Relaxed crystal structures

WS2 (P63/mmc), relaxed in r2SCAN+rVV10:
{"group": "P6_3/mmc", "cell": {"a": 3.173, "c": 12.623}, "sites": [["W", "2b", 0, 0, 0.25], ["S", "4f", "1/3", "2/3", 0.1263]]}

HfCl2 (P63/mmc), relaxed in r2SCAN+rVV10:
{"group": "P6_3/mmc", "cell": {"a": 3.322, "c": 13.019}, "sites": [["Hf", "2b", 0, 0, 0.25], ["Cl", "4f", "1/3", "2/3", 0.1179]]}

MoO2 (P63/mmc), relaxed in r2SCAN+rVV10:
{"group": "P6_3/mmc", "cell": {"a": 2.803, "c": 9.829}, "sites": [["Mo", "2b", 0, 0, 0.25], ["O", "4f", "1/3", "2/3", 0.1263]]}

WO2 (P63/mmc), relaxed in r2SCAN+rVV10:
{"group": "P6_3/mmc", "cell": {"a": 2.811, "c": 9.883}, "sites": [["W", "2b", 0, 0, 0.25], ["O", "4f", "1/3", "2/3", 0.126]]}

WSe2 (P63/mmc), relaxed in r2SCAN+rVV10:
{"group": "P6_3/mmc", "cell": {"a": 3.303, "c": 13.342}, "sites": [["W", "2b", 0, 0, 0.25], ["Se", "4f", "1/3", "2/3", 0.1253]]}

WS2 (R3m), relaxed in r2SCAN+rVV10:
{"group": "R3m", "cell": {"a": 3.172, "c": 18.714}, "sites": [["W", "3a", 0, 0, 0], ["S", "3a", 0, 0, 0.2499], ["S", "3a", 0, 0, 0.4168]]}

ZrF2 (P63/mmc), relaxed in r2SCAN+rVV10:
{"group": "P6_3/mmc", "cell": {"a": 3.07, "c": 10.02}, "sites": [["Zr", "2b", 0, 0, 0.25], ["F", "4f", "1/3", "2/3", 0.1128]]}
